Relaxed structures: P42/mnm CrO2(100) on C2/m NbSb2(20-1)

4 cells of CrO2(100) on 2 of NbSb2(20-1), with [012] along [010]; the film is strained by +4.2% and −0.2% in the plane and −2.2% along its normal. The learned potential PET-MAD placed the film on the substrate, for up to three pairs of terminations. DFT then relaxed up to 6 Å on each side of the interface, with the rest of the substrate held and the rest of the film rigid, and the same atoms of each slab alone.

The slab of C2/m NbSb2(20-1) alone (12 Nb and 24 Sb atoms), relaxed in r2SCAN+rVV10:
36
Lattice="-7.3157 0 0 -1.8289 -7.3045 0 0 0 26.88" pbc="T T F"
Sb -5.492 -0.784 6.828
Sb -1.834 -0.784 6.828
Sb -5.491 -4.891 7.079
Sb -1.833 -4.891 7.079
Nb -7.323 -2.781 7.899
Nb -3.665 -2.781 7.899
Nb -5.491 -7.18 8.996
Nb -1.833 -7.18 8.996
Sb -7.322 -5.094 9.543
Sb -3.664 -5.094 9.543
Sb -5.491 -1.945 9.928
Sb -1.833 -1.945 9.928
Sb -7.316 -0.048 11.904
Sb -3.658 -0.048 11.904
Sb -7.316 -4.207 12.224
Sb -3.658 -4.207 12.224
Nb -5.487 -2.124 12.859
Nb -1.829 -2.124 12.859
Nb -7.316 -6.495 14.012
Nb -3.658 -6.495 14.012
Sb -5.487 -4.412 14.647
Sb -1.829 -4.412 14.647
Sb -7.316 -1.267 14.967
Sb -3.658 -1.267 14.967
Sb -7.318 -6.688 16.955
Sb -3.66 -6.688 16.955
Sb -5.503 -3.541 17.418
Sb -1.845 -3.541 17.418
Nb -7.314 -1.427 17.918
Nb -3.656 -1.427 17.918
Nb -5.498 -5.877 19.017
Nb -1.841 -5.877 19.017
Sb -7.316 -3.784 19.853
Sb -3.659 -3.784 19.853
Sb -5.494 -0.562 19.999
Sb -1.836 -0.562 19.999

The strained slab of P42/mnm CrO2(100) alone (24 Cr and 48 O atoms), relaxed in r2SCAN+rVV10:
72
Lattice="-7.3157 0 0 -1.8289 -7.3045 0 0 0 25.6" pbc="T T F"
O -4.588 -7.033 6.532
O -2.303 -5.207 6.532
O -7.331 -3.381 6.532
O -5.046 -1.554 6.532
Cr -3.163 -6.508 7.486
Cr -8.193 -4.682 7.487
Cr -5.907 -2.856 7.486
Cr -3.62 -1.03 7.486
O -8.706 -6.496 8.223
O -6.42 -4.67 8.223
O -4.134 -2.844 8.223
O -1.847 -1.017 8.223
O -3.941 -5.495 8.7
O -1.655 -3.668 8.7
O -6.684 -1.842 8.7
O -4.398 -0.016 8.7
Cr -5.65 -5.689 9.607
Cr -3.364 -3.863 9.607
Cr -1.078 -2.036 9.607
Cr -6.107 -0.21 9.607
O -7.32 -5.913 10.431
O -5.034 -4.087 10.431
O -2.747 -2.26 10.431
O -0.461 -0.434 10.431
O -4.803 -6.821 10.867
O -2.517 -4.995 10.866
O -7.547 -3.169 10.866
O -5.261 -1.342 10.867
Cr -3.135 -6.598 11.742
Cr -8.164 -4.772 11.742
Cr -5.878 -2.946 11.742
Cr -3.592 -1.12 11.742
O -8.761 -6.397 12.573
O -6.475 -4.571 12.573
O -4.189 -2.744 12.573
O -1.903 -0.918 12.573
O -3.96 -5.484 13.027
O -1.674 -3.658 13.027
O -6.704 -1.831 13.027
O -4.417 -0.005 13.027
Cr -5.645 -5.676 13.877
Cr -3.359 -3.85 13.877
Cr -1.072 -2.024 13.877
Cr -6.102 -0.198 13.877
O -7.329 -5.868 14.727
O -5.043 -4.042 14.727
O -2.757 -2.216 14.727
O -0.471 -0.39 14.727
O -4.815 -6.781 15.181
O -2.528 -4.955 15.181
O -7.558 -3.129 15.181
O -5.272 -1.303 15.181
Cr -3.13 -6.589 16.031
Cr -8.159 -4.763 16.031
Cr -5.873 -2.937 16.031
Cr -3.587 -1.111 16.031
O -8.761 -6.397 16.881
O -6.475 -4.571 16.881
O -4.189 -2.744 16.881
O -1.903 -0.918 16.881
O -3.96 -5.484 17.335
O -1.674 -3.658 17.335
O -6.704 -1.831 17.335
O -4.417 -0.005 17.335
Cr -5.645 -5.676 18.185
Cr -3.359 -3.85 18.185
Cr -1.072 -2.024 18.185
Cr -6.102 -0.198 18.185
O -7.329 -5.868 19.035
O -5.043 -4.042 19.035
O -2.757 -2.216 19.035
O -0.471 -0.39 19.035
